Relaxed surfaces of Zr3GeO8 (I-42m)

Miller indices refer to the conventional cell with roughly a = 5.0 Å, c = 10.5 Å. A slab's termination, or an adsorbate's site, needn't be the most stable one. Unless it was free, the lattice is the bulk crystal's, which may come from another functional.

A (112) slab (4 Ge, 32 O and 12 Zr atoms), relaxed in PBEsol with the first 20 atoms held:
48
Lattice="6.3001 0 0 0 7.0708 0 0 0 25.8506" pbc="T T F"
O 4.486 0 11.131
Zr 2.332 0 11.356
Zr 5.482 1.768 11.356
Ge 2.332 3.535 11.356
Zr 5.482 5.303 11.356
O 3.111 2.018 11.883
O 3.111 5.053 11.883
O 0.702 3.535 12.084
O 0.421 0 12.498
O 2.92 0 13.44
O 5.277 2.141 13.353
O 5.277 4.93 13.353
O 2.502 3.535 14.057
Ge 0.348 0 14.282
Zr 3.498 1.768 14.282
Zr 0.348 3.535 14.282
Zr 3.498 5.303 14.282
O 1.127 1.517 14.81
O 1.127 5.553 14.81
O 5.018 0 15.01
O 2.984 2.144 7.529
O 2.984 4.926 7.529
O 0.641 0 7.625
O 0.124 3.535 7.895
Zr 1.222 1.769 8.37
Zr 4.172 3.535 8.383
Zr 1.222 5.302 8.37
Ge 4.373 0 8.872
O 5.125 1.54 8.992
O 5.125 5.531 8.992
O 2.679 0 9.226
O 2.331 3.535 9.589
O 0.956 1.391 10.424
O 0.956 5.679 10.424
O 4.887 3.535 10.499
O 4.734 3.535 15.453
O 3.275 1.407 16.229
O 3.275 5.663 16.229
O 0.955 3.535 16.358
O 0.518 0 17.105
Zr 4.564 0 17.228
Zr 1.555 1.744 17.163
Zr 1.555 5.327 17.163
Ge 4.618 3.535 17.281
O 5.464 2.006 17.734
O 5.464 5.065 17.734
O 2.918 3.535 17.922
O 2.846 0 18.268

A (001) slab (2 Ge, 16 O and 6 Zr atoms), relaxed in PBEsol with the first 8 atoms held:
24
Lattice="4.9998 0 0 0 4.9998 0 0 0 24.7134" pbc="T T F"
Zr 2.5 0 11.048
Zr 0 2.5 11.048
O 4.014 0.986 11.999
O 0.986 4.014 11.999
O 1.427 1.427 12.715
O 3.573 3.573 12.715
Zr 0 0 13.655
Ge 2.5 2.5 13.655
O 1.17 1.17 7.565
O 3.83 3.83 7.565
Ge 0 0 8.271
Zr 2.5 2.5 8.498
O 3.919 1.08 9.249
O 1.08 3.919 9.249
O 1.539 1.539 10.158
O 3.461 3.461 10.158
O 3.583 1.416 14.56
O 1.416 3.583 14.56
O 1.004 1.004 15.366
O 3.996 3.996 15.366
Zr 2.5 0 16.26
Zr 0 2.5 16.26
O 3.661 1.339 17.208
O 1.339 3.661 17.208

A (100) slab (5 Ge, 40 O and 15 Zr atoms), relaxed in PBEsol:
60
Lattice="4.9998 0 0 0 10.4291 0 0 0 27.1457" pbc="T T F"
O 3.745 1.159 7.512
O 1.255 9.27 7.512
O 3.956 4.074 7.703
O 1.043 6.355 7.703
Zr 0 0 8.531
Zr 2.869 2.563 8.574
Ge 0 5.215 8.561
Zr 2.131 7.866 8.574
O 1.04 1.682 9.275
O 3.96 8.747 9.275
O 1.134 4.281 9.614
O 3.865 6.148 9.614
O 3.634 0.968 10.067
O 1.366 9.461 10.067
O 3.534 3.493 10.213
O 1.466 6.936 10.213
Zr 0.1 2.561 11.045
Zr 4.9 7.868 11.045
Ge 2.5 0 11.05
Zr 2.5 5.215 11.061
O 1.407 0.954 12.069
O 1.515 3.563 12.059
O 3.485 6.866 12.059
O 3.593 9.475 12.069
O 3.917 4.273 12.519
O 1.082 6.157 12.519
O 4.024 1.651 12.609
O 0.976 8.778 12.609
Zr 0 0 13.573
Zr 2.5 2.638 13.573
Ge 0 5.215 13.573
Zr 2.5 7.791 13.573
O 0.976 1.651 14.537
O 4.024 8.778 14.537
O 1.082 4.273 14.627
O 3.917 6.157 14.627
O 3.593 0.954 15.076
O 3.485 3.563 15.086
O 1.515 6.866 15.086
O 1.407 9.475 15.076
Ge 2.5 0 16.096
Zr 4.9 2.561 16.101
Zr 2.5 5.215 16.084
Zr 0.1 7.868 16.101
O 1.466 3.493 16.933
O 3.534 6.936 16.933
O 1.366 0.968 17.079
O 3.634 9.461 17.079
O 3.865 4.281 17.531
O 1.134 6.148 17.531
O 3.96 1.682 17.87
O 1.04 8.747 17.87
Zr 0 0 18.615
Zr 2.131 2.563 18.572
Ge 0 5.215 18.585
Zr 2.869 7.866 18.572
O 1.043 4.074 19.442
O 3.956 6.355 19.442
O 1.255 1.159 19.634
O 3.745 9.27 19.634

A (211) slab (5 Ge, 40 O and 15 Zr atoms), relaxed in PBEsol with the first 24 atoms held:
60
Lattice="6.3001 0 0 0.3481 9.4639 0 0 0 26.8273" pbc="T T F"
O 1.978 7.468 11.286
Ge 0.348 8.143 11.558
O 5.687 2.777 11.704
O 4.076 8.925 11.873
O 1.554 4.185 12.139
Zr 5.482 4.768 12.105
O 3.703 5.77 12.106
O 6.227 0.334 12.224
Zr 4.316 1.394 12.651
O 2.163 1.602 12.735
O 5.87 7.087 12.768
Zr 3.498 7.483 13.198
O 3.962 3.433 13.472
Ge 2.332 4.108 13.744
O 1.719 8.206 13.891
O 6.06 4.89 14.059
O 3.538 0.15 14.326
Zr 1.166 0.733 14.291
O 5.687 1.735 14.292
O 2.259 5.763 14.411
Zr 0.348 6.823 14.837
O 4.495 7.031 14.921
O 1.554 3.052 14.955
Zr 5.482 3.448 15.384
O 6.223 7.152 7.744
O 4.785 3.914 8.044
O 4.366 9.348 8.255
Zr 6.262 9.049 8.441
Zr 5.23 5.751 8.794
O 5.89 1.688 9.262
O 3.461 6.655 9.255
Ge 4.5 2.774 9.443
O 1.336 0.098 9.625
O 1.727 3.568 9.653
Zr 3.47 8.696 9.942
O 5.652 8.12 10.099
O 3.442 1.628 10.418
O 4.186 4.288 10.38
O 6.457 5.596 10.392
Zr 2.31 5.303 10.542
Zr 1.196 2.044 10.775
O 6.153 8.848 15.943
Ge 4.07 0.006 16.065
O 3.746 4.156 16.127
O 1.802 0.825 16.301
O 1.691 7.193 16.301
Zr 3.414 6.2 16.434
O 4.302 1.722 16.595
O 5.753 5.716 16.625
Zr 2.358 2.862 17.034
O 0.233 2.99 17.042
O 3.678 8.33 17.244
Zr 1.26 8.805 17.581
O 2.04 4.953 17.656
Ge 0.417 5.544 18.157
Zr 5.263 2.447 18.537
O 6.288 0.749 18.683
O 0.667 7.207 18.705
O 3.287 2.554 18.753
O 5.875 4.331 19.136

A (103) slab (4 Ge, 32 O and 12 Zr atoms), relaxed in PBEsol with the first 18 atoms held:
48
Lattice="4.9998 0 0 -2.4999 9.1344 0 0 0 26.0809" pbc="T T F"
O 3.486 5.165 11.01
O -0.986 8.303 11.144
Zr 0 6.518 11.227
Zr 2.5 0.924 11.941
O 3.927 2.633 11.899
O 1.427 8.35 11.983
O 1.514 2.68 12.738
Zr 2.5 4.465 12.655
O 0.986 5.818 12.872
O -1.427 6.588 13.208
Ge 2.5 8.006 13.368
O 1.073 0.29 13.528
O 3.486 1.06 13.864
O -0.986 4.198 13.998
Zr 0 2.413 14.082
O 1.427 4.245 14.838
Zr 0 5.954 14.795
O 1.427 7.662 14.753
O 1.405 5.771 7.438
O 0.97 8.712 7.858
O 1.716 3.253 8.056
Ge 0.483 7.064 8.115
O 0.945 0.295 8.157
Zr 2.44 1.499 8.51
O -1.066 6.626 8.86
Zr 2.454 4.86 8.987
O 3.909 3.264 9.094
Zr 2.556 8.696 9.701
O 1.442 6.879 9.769
O 3.546 0.848 10.103
O 1.132 1.635 10.33
Ge -0.048 3.004 10.479
O 1.065 4.418 10.594
Zr 2.545 0.268 15.562
O -0.998 7.625 15.627
O 1.086 1.741 15.666
O 3.615 2.406 16.017
Ge 2.459 3.76 16.195
O -1.328 5.091 16.39
O 1.031 6.162 16.9
O 3.853 0.023 17.058
Zr 2.678 7.52 17.156
Zr 0.064 1.754 17.492
O 1.394 3.535 17.564
O 1.229 0.146 17.721
Zr -0.212 5.046 18.114
O -1.471 6.489 18.646
O -0.762 3.216 18.659

A (213) slab (6 Ge, 48 O and 18 Zr atoms), relaxed in PBEsol with the first 27 atoms held:
72
Lattice="6.3001 0 0 1.984 11.0025 0 0 0 26.1552" pbc="T T F"
Zr 0 0 11.133
O 2.762 8.917 11.105
O 2.572 3.632 11.261
Zr 3.15 1.704 11.603
O 4.929 5.719 11.747
Ge 6.3 3.408 12.073
O 0.778 1.805 12.178
O 6.373 10.699 12.234
Zr 3.15 5.112 12.543
O 4.929 8.408 12.489
O 4.67 3.214 12.775
O 2.154 6.876 12.797
O 7.078 4.731 12.986
Zr 6.3 6.816 13.013
O 2.572 10.448 13.142
Zr 3.15 8.52 13.484
O 2.945 1.532 13.627
Ge 6.3 10.224 13.954
O 4.389 6.512 14.115
O 7.078 8.621 14.059
Zr 1.166 0.926 14.424
O 2.945 4.222 14.369
O 6.47 2.69 14.677
O 4.67 10.031 14.656
O 5.095 0.544 14.866
Zr 4.316 2.63 14.894
O 6.888 6.262 15.022
O 4.803 1.08 7.451
O 0.649 3.139 8.023
O 4.946 10.189 8.117
Zr 7.05 10.2 8.06
O 1.736 8.431 8.428
Zr 5.21 2.565 8.708
O 4.078 4.325 8.703
O 6.908 5.748 8.733
Ge 2.158 0.528 8.866
O 0.41 0.328 8.961
O 2.786 2.103 9.22
Zr 1.863 4.23 9.23
O 4.553 7.69 9.318
Zr 5.175 5.826 9.671
Ge 1.96 7.634 10.001
O 6.755 10.086 9.967
O 2.71 6.032 10.264
O 6.304 3.89 10.377
O 4.962 1.62 10.581
Zr 5.094 9.025 10.612
O 2.213 0.041 10.693
O 6.668 7.496 10.893
Zr 1.193 4.338 15.335
O 2.916 8.314 15.532
Ge 4.522 6.131 15.826
O 2.374 2.363 16.019
O 5.122 4.425 16.024
O 0.978 0.138 16.208
O 2.854 5.757 16.443
Zr 7.518 7.76 16.647
Zr 4.225 9.493 16.749
O 6.43 9.494 16.718
O 4.848 2.014 16.82
O 5.188 7.441 16.784
Zr 5.549 0.075 17.199
O 0.963 4.231 17.45
O 3.064 0.222 17.835
Ge 2.229 1.798 17.753
O 2.455 9.402 17.818
Zr 5.43 3.507 17.979
Zr 2.601 5.198 18.343
O 0.521 1.729 18.392
O 1.501 6.841 18.386
O 3.166 3.071 18.601
O 4.554 5.144 18.726

A (101) slab (3 Ge, 24 O and 9 Zr atoms), relaxed in PBEsol with the first 12 atoms held:
36
Lattice="4.9998 0 0 -2.4999 5.7828 0 0 0 27.8188" pbc="T T F"
O 1.514 5.541 12.008
Zr 2.5 3.621 12.182
O 1.514 1.702 12.355
O 3.927 2.157 13.062
Zr 2.5 0.19 13.309
O -1.514 4.689 13.787
O 1.073 3.853 13.875
Ge 0 2.541 14.436
O 1.073 1.229 14.997
O 3.486 0.393 15.085
Zr 2.5 4.892 15.563
O -1.073 2.925 15.81
O 3.534 1.427 7.279
O 1.552 3.886 7.615
Zr 2.198 5.721 7.93
Zr 2.541 2.484 8.639
O -1.189 4.304 8.591
O 0.938 1.161 9.102
O 3.569 0.099 9.554
Ge -0.102 4.569 9.954
O 3.5 2.565 10.522
O 1.049 3.341 10.499
Zr 0.019 1.277 11.024
O -1.116 5.113 11.3
O 1.488 3.403 16.567
Zr 2.479 1.463 16.691
O -1.037 5.373 16.885
O 3.855 0.071 17.722
Zr 0.049 3.958 17.895
O 3.486 2.662 18.144
O 1.217 1.573 18.595
Ge -0.129 0.474 19.177
O 0.821 3.845 19.698
O -1.728 4.8 19.676
Zr 2.56 2.863 19.824
O 3.861 1.299 20.369

A (105) slab (6 Ge, 48 O and 18 Zr atoms), relaxed in PBEsol with the first 27 atoms held:
72
Lattice="4.9998 0 0 -2.4999 13.5437 0 0 0 26.8187" pbc="T T F"
O 1.514 5.863 11.35
O 1.073 3.36 11.619
Zr 2.5 7.626 11.645
O 1.427 11.565 11.808
O 3.486 4.042 12.11
O 0.986 8.902 12.143
Zr 0 13.244 12.126
O 3.927 1.379 12.445
Zr 0 5.319 12.608
O -1.427 9.585 12.634
O -0.986 7.082 12.903
Ge 2.5 10.937 13.089
O 1.514 1.248 13.275
O -1.427 12.289 13.544
Zr 2.5 3.012 13.57
O 1.427 6.951 13.733
O 0.986 12.972 14.035
O 0.986 4.288 14.068
Zr 0 8.63 14.051
O 1.427 10.309 14.37
Zr 0 0.704 14.533
O 3.573 4.97 14.559
O 4.014 2.468 14.828
Ge 2.5 6.323 15.014
O -0.986 10.178 15.2
O 3.573 7.675 15.469
Zr 0 11.941 15.495
O 3.726 1.808 7.384
O -0.992 7.519 7.929
Zr -0.269 3.347 8.121
O -1.372 13.318 8.174
O 3.35 4.63 8.344
Zr 2.818 9.025 8.591
O -1.027 10.57 8.719
Zr 2.512 1.049 8.775
O 0.87 5.209 8.779
O 1.463 2.761 9.013
Ge -0.053 6.664 9.164
O 1.531 10.607 9.257
O 1.2 7.946 9.598
Zr -2.242 12.263 9.59
O 3.913 2.627 9.922
O 1.069 13.427 10.044
Zr 2.429 4.419 10.133
O -1.361 8.67 10.33
O -1.12 6.089 10.497
Zr 0.146 10.076 10.633
O 1.123 0.668 10.712
O -0.955 11.729 11.037
Ge 0.033 2.002 11.203
O 1.355 2.189 15.652
O -1.607 13.084 15.948
O 1.042 8.301 15.976
Zr -0.061 3.924 16.06
O 1.448 5.683 16.319
Zr 2.634 9.412 16.571
O 3.497 0.367 16.679
O 1.463 11.266 16.819
Ge 2.314 1.755 17.102
O -0.952 5.571 17.246
O 3.445 3.077 17.42
Zr 0.148 7.35 17.552
O 0.984 3.574 17.775
O -1.06 11.316 17.779
Zr 2.556 13.001 17.849
O -1.442 8.426 17.962
Zr 2.318 4.95 18.083
O 1.319 0.895 18.305
O 1.097 9.236 18.444
Ge 0.539 10.862 18.416
O 1.273 6.374 18.899
O 1.357 12.153 19.274
